Relaxed structures: amorphous Zr42Ti31Hf27 oxide

A learned potential made each cell by melting and quenching, and DFT then relaxed it at 0 K.

A cell of the glass, with its volume free (Hf9O68Ti11Zr14), relaxed in r2SCAN+rVV10:
102
Lattice="10.8179 0 0 0 10.8179 0 0 0 10.8179" pbc="T T T"
O 0.387 1.044 0.095
O 2.165 8.425 0.117
Zr 1.616 6.419 0.212
O 10.009 8.83 0.193
Zr 9.714 2.634 0.252
O 3.86 6.655 0.441
Hf 0.876 9.943 0.642
O 6.357 4.968 0.676
O 5.776 1.686 1.185
O 8.211 6.639 1.176
O 0.489 3.4 1.308
O 0.295 6.143 1.637
Zr 3.797 8.394 1.62
O 2.816 2.036 1.73
Ti 7.241 0.583 1.834
O 8.696 1.709 1.8
O 2.674 10.145 1.765
Ti 4.54 2.933 1.972
O 3.695 4.54 2.137
O 7.967 9.696 2.102
Zr 9.167 8.205 2.206
O 0.234 8.985 2.345
Hf 7.039 5.403 2.554
O 8.689 4.262 2.839
O 5.338 9.161 2.761
Hf 10.794 4.573 2.925
O 2.886 7.245 2.972
O 6.005 3.743 3.172
Zr 2.817 0.673 3.331
O 6.911 1.221 3.505
O 4.463 1.854 3.517
O 5.466 6.466 3.476
O 0.822 0.54 3.564
O 7.799 7.127 3.604
Hf 3.643 5.572 3.815
Ti 8.486 2.299 3.888
O 1.68 4.802 4.115
Ti 6.129 8.26 4.083
O 10.317 3.04 4.327
O 10.354 6.054 4.286
Zr 0.727 9.327 4.261
O 9.543 8.696 4.487
O 9.198 0.809 4.587
O 2.73 9.757 4.559
Ti 5.623 2.682 4.776
O 2.388 1.845 5.109
O 7.092 9.477 5.185
O 4.483 4.073 5.343
Hf 0.315 1.516 5.391
O 7.407 2.832 5.436
Zr 8.934 6.943 5.451
O 4.901 8.439 5.477
Ti 1.029 5.876 5.601
O 1.177 7.778 5.569
O 3.07 6.217 5.781
O 5.011 1.218 5.918
O 0.197 10.315 5.921
Hf 3.031 8.33 6.177
Zr 8.933 10.185 6.203
O 7.156 6.301 6.266
Hf 5.674 10.196 6.591
Ti 3.135 1.374 6.714
O 10.357 6.118 6.745
O 9.715 1.425 6.93
Ti 3.385 4.529 6.966
O 7.362 0.345 7.115
O 1.453 4.625 7.065
O 8.697 8.19 7.083
O 3.445 10.277 7.067
O 1.386 1.378 7.315
Zr 7.946 2.359 7.643
O 9.041 3.959 7.572
O 3.61 2.823 7.667
Ti 7.145 7.06 7.882
O 6.069 8.572 7.89
O 2.961 8.037 8.124
O 4.106 5.38 8.273
O 9.638 10.054 8.272
Hf 10.517 4.871 8.42
Zr 10.8 0.868 8.693
O 5.232 10.705 8.674
O 6.355 2.707 8.837
O 8.797 6.309 8.801
Zr 9.751 8.226 9.109
O 6.323 5.996 9.238
Zr 3.203 9.668 9.183
O 1.155 10.008 9.34
O 8.979 1.708 9.421
O 0.436 3.067 9.38
O 0.384 6.637 9.439
Ti 6.335 9.438 9.715
O 7.741 8.23 9.768
O 3.17 1.011 9.88
Zr 5.306 1.525 9.974
Hf 4.607 5.178 10.223
O 2.387 4.723 10.299
O 9.075 4.437 10.415
Ti 7.83 5.783 10.415
O 6.885 0.079 10.636
O 4.765 9.052 10.578
Zr 2.115 2.699 10.724
O 4.281 3.212 10.746

A cell of the glass, with its volume free (Hf9O68Ti11Zr14), relaxed in r2SCAN+rVV10:
102
Lattice="10.7372 0 0 0 10.7372 0 0 0 10.7372" pbc="T T T"
Zr 3.539 6.79 0.125
O 10.669 2.829 0.187
O 8.145 1.355 0.253
Zr 7.887 3.425 0.254
O 4.45 10.456 0.306
O 1.761 0.794 0.63
O 9.325 4.839 0.565
Ti 4.783 3.489 0.677
O 4.266 5.128 1.047
Ti 9.939 9.114 0.967
Hf 6.249 9.195 1.014
O 10.077 0.353 1.437
O 1.013 5.071 1.439
O 7.131 7.284 1.398
O 9.789 7.231 1.515
O 4.072 2.074 1.642
O 8.235 9.408 1.843
O 6.42 3.487 1.917
O 2.575 7.312 1.97
Ti 10.693 3.683 2.082
O 6.283 0.264 2.15
O 0.621 9.082 2.2
O 8.857 2.895 2.329
Zr 8.232 0.698 2.426
O 4.883 8.727 2.436
Hf 1.12 0.376 2.547
O 0.897 2.393 2.817
Zr 0.699 6.762 2.873
Ti 8.094 7.322 3.028
O 3.012 10.464 3.063
Hf 4.689 0.844 3.244
Ti 3.319 8.535 3.184
O 7.735 5.536 3.317
Ti 7.452 3.535 3.421
O 10.325 4.903 3.557
O 7.357 1.743 4.08
O 9.729 7.592 4.053
O 8.829 10.356 4.098
O 4.873 5.159 4.166
O 6.817 7.72 4.289
O 1.911 5.597 4.425
O 1.496 8.181 4.377
O 4.241 2.343 4.51
O 0.674 0.209 4.55
Ti 6.365 5.818 4.8
O 3.994 7.816 4.754
O 5.096 10.582 5.03
O 7.128 4.095 5.21
Hf 3.372 4.224 5.163
Zr 10.446 9.2 5.189
O 1.593 3.213 5.541
Zr 0.189 4.672 5.458
Ti 8.053 0.468 5.613
O 9.818 2.886 5.947
Zr 5.548 8.63 5.991
Hf 2.426 7.46 6.095
O 9.683 0.191 6.346
Zr 0.649 1.46 6.298
Zr 4.336 1.272 6.434
O 5.98 6.532 6.432
O 7.292 9.75 6.355
O 2.513 0.718 6.482
O 9.145 5.265 6.596
O 0.618 6.417 6.591
O 3.145 5.605 6.711
O 1.118 8.98 6.822
O 7.215 1.708 6.878
O 3.979 3.222 6.947
Hf 8.128 3.497 7.013
O 9.393 8.332 6.982
O 3.76 8.741 7.108
Ti 9.788 6.656 7.57
O 6.483 4.36 7.77
O 5.335 0.456 8.028
O 6.03 8.387 8.029
O 1.158 3.905 8.337
O 0.526 0.99 8.353
Hf 3.126 4.389 8.422
Ti 6.213 5.944 8.407
Zr 7.944 9.027 8.389
O 7.954 6.844 8.539
Zr 1.509 9.812 8.627
O 8.692 0.183 8.759
O 3.057 0.276 9.016
Hf 6.953 1.223 9.043
O 8.532 2.903 8.972
O 4.527 5.805 9.077
Zr 4.564 9.442 9.118
O 10.266 6.31 9.325
O 2.713 8.435 9.613
O 2.21 5.664 9.853
O 6.602 10.056 9.872
Hf 10.103 1.049 10.045
O 3.493 3.014 10.017
Zr 0.482 4.684 10.079
O 0.12 9.812 10.122
O 6.042 2.648 10.184
O 6.968 5.188 10.217
O 8.745 8.538 10.232
O 5.171 7.947 10.509
Zr 8.422 6.548 10.644
Ti 3.333 1.125 10.678
